Relaxed structures from a DFT study of CCHCHCC adsorbed on Sc/Si-terminated ScSi(010) (axes c < a < b)

They can include metastable forms and reference structures, such as a clean host or a free molecule. Learned potentials proposed many of the starting structures, and made any amorphous part.

A slab (C5H2Sc32Si32), relaxed in rev-vdW-DF2 with the first 32 atoms held:
71
Lattice="10.8048 0 0 -0.896 10.7675 0 0 0 25" pbc="T T F"
Sc 0.619 0.673 6
Sc 6.022 0.673 6
Sc 3.096 3.365 6
Sc 8.499 3.365 6
Sc 0.171 6.057 6
Sc 5.574 6.057 6
Sc 2.648 8.749 6
Sc 8.051 8.749 6
Si 3.321 0.673 6.562
Si 8.723 0.673 6.562
Si 0.395 3.365 6.562
Si 5.798 3.365 6.562
Si 2.873 6.057 6.562
Si 8.275 6.057 6.562
Si -0.053 8.749 6.562
Si 5.35 8.749 6.562
Si 4.559 2.019 8.182
Si 9.961 2.019 8.182
Si 1.634 4.711 8.182
Si 7.036 4.711 8.182
Si 4.111 7.403 8.182
Si 9.514 7.403 8.182
Si 1.186 10.095 8.182
Si 6.588 10.095 8.182
Sc 1.858 2.019 8.744
Sc 7.26 2.019 8.744
Sc 4.335 4.711 8.744
Sc 9.738 4.711 8.744
Sc 1.41 7.403 8.744
Sc 6.812 7.403 8.744
Sc 3.887 10.095 8.744
Sc 9.289 10.095 8.744
Sc 4.599 2.008 10.941
Sc 9.903 2.032 10.937
Sc 1.621 4.749 10.923
Sc 4.108 7.434 10.94
Sc 1.195 10.057 10.917
Sc 6.544 10.105 10.944
Sc 7.077 4.699 10.953
Sc 9.538 7.359 10.954
Si 1.848 2.005 11.383
Si 4.371 4.748 11.445
Si 9.237 10.03 11.428
Si 6.823 7.4 11.467
Si 3.881 10.106 11.544
Si 7.25 2.027 11.58
Si 9.754 4.695 11.574
Si 1.417 7.404 11.564
Si 0.548 0.683 12.799
Si 3.076 3.351 12.848
Si 5.618 6.082 13.113
Si 6.01 0.682 13.222
Si 0.2 6.073 13.216
Si 2.666 8.719 13.184
Si 8.05 8.732 13.152
Si 8.484 3.36 13.252
Sc 8.798 0.644 13.632
Sc 8.285 6.064 13.614
Sc 5.361 8.747 13.595
Sc 3.194 0.65 13.711
Sc 0.535 3.308 13.72
Sc 5.597 3.402 13.716
Sc 2.96 5.885 13.711
Sc -0.039 8.989 13.739
C 0.989 0.248 14.62
C 3.317 3.913 14.655
C 1.396 1.578 14.978
C 3.416 2.901 15.655
C 2.583 1.76 15.781
H 2.84 1.008 16.547
H 4.144 3.046 16.475

A slab (C5H2Sc32Si32), relaxed in rev-vdW-DF2 with the first 32 atoms held:
71
Lattice="10.8048 0 0 -0.896 10.7675 0 0 0 25" pbc="T T F"
Sc 0.619 0.673 6
Sc 6.022 0.673 6
Sc 3.096 3.365 6
Sc 8.499 3.365 6
Sc 0.171 6.057 6
Sc 5.574 6.057 6
Sc 2.648 8.749 6
Sc 8.051 8.749 6
Si 3.321 0.673 6.562
Si 8.723 0.673 6.562
Si 0.395 3.365 6.562
Si 5.798 3.365 6.562
Si 2.873 6.057 6.562
Si 8.275 6.057 6.562
Si -0.053 8.749 6.562
Si 5.35 8.749 6.562
Si 4.559 2.019 8.182
Si 9.961 2.019 8.182
Si 1.634 4.711 8.182
Si 7.036 4.711 8.182
Si 4.111 7.403 8.182
Si 9.514 7.403 8.182
Si 1.186 10.095 8.182
Si 6.588 10.095 8.182
Sc 1.858 2.019 8.744
Sc 7.26 2.019 8.744
Sc 4.335 4.711 8.744
Sc 9.738 4.711 8.744
Sc 1.41 7.403 8.744
Sc 6.812 7.403 8.744
Sc 3.887 10.095 8.744
Sc 9.289 10.095 8.744
Sc 1.633 4.734 10.928
Sc 7.054 4.7 10.945
Sc 4.112 7.427 10.935
Sc 9.52 7.372 10.932
Sc 1.191 10.089 10.905
Sc 6.562 10.096 10.943
Sc 4.597 2.016 10.957
Sc 9.94 2.03 10.957
Si 1.879 2.046 11.449
Si 9.253 10.032 11.436
Si 7.272 2.015 11.533
Si 4.344 4.736 11.511
Si 9.748 4.704 11.521
Si 1.408 7.415 11.5
Si 6.818 7.398 11.476
Si 3.883 10.107 11.515
Si 0.553 0.685 12.873
Si 3.151 3.319 13.067
Si 0.164 6.095 13.121
Si 5.606 6.073 13.145
Si 2.655 8.737 13.123
Si 8.033 8.734 13.141
Si 6.022 0.672 13.208
Si 8.52 3.365 13.201
Sc 3.198 0.599 13.646
Sc 8.758 0.644 13.622
Sc 5.812 3.378 13.625
Sc 2.89 6.012 13.628
Sc 8.285 6.068 13.59
Sc 5.351 8.744 13.588
Sc 0.54 3.401 13.739
Sc -0.044 8.9 13.675
C 1 0.049 14.665
C 2.641 4.137 14.695
C 1.365 1.351 14.936
C 1.887 3.638 15.769
C 1.209 2.383 15.872
H 1.667 4.341 16.585
H 0.541 2.235 16.732

A slab (C5H2Sc32Si32), relaxed in rev-vdW-DF2 with the first 32 atoms held:
71
Lattice="10.8048 0 0 -0.896 10.7675 0 0 0 25" pbc="T T F"
Sc 0.619 0.673 6
Sc 6.022 0.673 6
Sc 3.096 3.365 6
Sc 8.499 3.365 6
Sc 0.171 6.057 6
Sc 5.574 6.057 6
Sc 2.648 8.749 6
Sc 8.051 8.749 6
Si 3.321 0.673 6.562
Si 8.723 0.673 6.562
Si 0.395 3.365 6.562
Si 5.798 3.365 6.562
Si 2.873 6.057 6.562
Si 8.275 6.057 6.562
Si -0.053 8.749 6.562
Si 5.35 8.749 6.562
Si 4.559 2.019 8.182
Si 9.961 2.019 8.182
Si 1.634 4.711 8.182
Si 7.036 4.711 8.182
Si 4.111 7.403 8.182
Si 9.514 7.403 8.182
Si 1.186 10.095 8.182
Si 6.588 10.095 8.182
Sc 1.858 2.019 8.744
Sc 7.26 2.019 8.744
Sc 4.335 4.711 8.744
Sc 9.738 4.711 8.744
Sc 1.41 7.403 8.744
Sc 6.812 7.403 8.744
Sc 3.887 10.095 8.744
Sc 9.289 10.095 8.744
Sc 4.551 2.009 10.879
Sc 1.649 4.696 10.937
Sc 7.078 4.771 10.946
Sc 4.109 7.378 10.942
Sc 6.591 10.092 10.925
Sc 9.962 2.026 10.956
Sc 9.508 7.42 10.968
Sc 1.138 10.052 10.956
Si 7.305 2.102 11.43
Si 3.815 10.017 11.419
Si 1.813 1.959 11.478
Si 4.389 4.745 11.498
Si 9.765 4.713 11.526
Si 1.418 7.379 11.516
Si 6.799 7.428 11.528
Si 9.258 10.126 11.563
Si 6.013 0.657 12.727
Si 3.147 3.284 12.868
Si 0.575 0.673 13.217
Si 8.547 3.392 13.174
Si 0.18 6.062 13.164
Si 5.589 6.089 13.203
Si 2.642 8.697 13.187
Si 8.017 8.789 13.213
Sc 8.28 6.083 13.614
Sc -0.059 8.743 13.619
Sc 5.316 8.877 13.636
Sc 3.488 0.708 13.672
Sc 5.806 3.237 13.686
Sc 0.61 3.415 13.741
Sc 2.865 5.859 13.692
Sc 8.456 0.733 13.752
C 6.101 0.918 14.606
C 2.65 3.652 14.673
C 4.957 1.598 15.084
C 3.679 3.659 15.676
C 4.791 2.79 15.86
H 3.589 4.431 16.46
H 5.513 3.059 16.648

A slab (C5H2Sc32Si32), relaxed in rev-vdW-DF2 with the first 32 atoms held:
71
Lattice="10.8048 0 0 -0.896 10.7675 0 0 0 25" pbc="T T F"
Sc 0.619 0.673 6
Sc 6.022 0.673 6
Sc 3.096 3.365 6
Sc 8.499 3.365 6
Sc 0.171 6.057 6
Sc 5.574 6.057 6
Sc 2.648 8.749 6
Sc 8.051 8.749 6
Si 3.321 0.673 6.562
Si 8.723 0.673 6.562
Si 0.395 3.365 6.562
Si 5.798 3.365 6.562
Si 2.873 6.057 6.562
Si 8.275 6.057 6.562
Si -0.053 8.749 6.562
Si 5.35 8.749 6.562
Si 4.559 2.019 8.182
Si 9.961 2.019 8.182
Si 1.634 4.711 8.182
Si 7.036 4.711 8.182
Si 4.111 7.403 8.182
Si 9.514 7.403 8.182
Si 1.186 10.095 8.182
Si 6.588 10.095 8.182
Sc 1.858 2.019 8.744
Sc 7.26 2.019 8.744
Sc 4.335 4.711 8.744
Sc 9.738 4.711 8.744
Sc 1.41 7.403 8.744
Sc 6.812 7.403 8.744
Sc 3.887 10.095 8.744
Sc 9.289 10.095 8.744
Sc 4.552 2.045 10.911
Sc 1.651 4.715 10.913
Sc 9.985 1.994 10.968
Sc 7.027 4.705 10.973
Sc 4.108 7.411 10.979
Sc 9.479 7.414 10.98
Sc 1.161 10.12 10.973
Sc 6.606 10.06 10.977
Si 6.765 7.349 11.376
Si 1.859 2.034 11.454
Si 7.259 2.008 11.487
Si 4.329 4.719 11.479
Si 9.758 4.697 11.496
Si 1.402 7.416 11.509
Si 3.873 10.117 11.507
Si 9.307 10.107 11.495
Si 5.991 0.735 13.131
Si 8.511 3.306 13.137
Si 3.099 3.38 13.101
Si 0.235 6.04 13.149
Si 7.977 8.572 13.093
Si 2.61 8.766 13.157
Si 0.617 0.677 13.415
Si 5.67 6.165 13.367
Sc 3.289 0.713 13.574
Sc 0.424 3.341 13.587
Sc 5.788 3.437 13.575
Sc 8.38 5.942 13.622
Sc 2.951 6.061 13.583
Sc 8.698 0.612 13.67
Sc -0.144 8.763 13.688
Sc 5.3 8.86 13.707
C 6.883 7.409 14.297
C 9.597 10.51 14.714
C 8.637 9.494 14.781
C 6.811 8.058 15.582
C 7.673 9.147 15.794
H 6.167 7.705 16.397
H 7.688 9.675 16.754
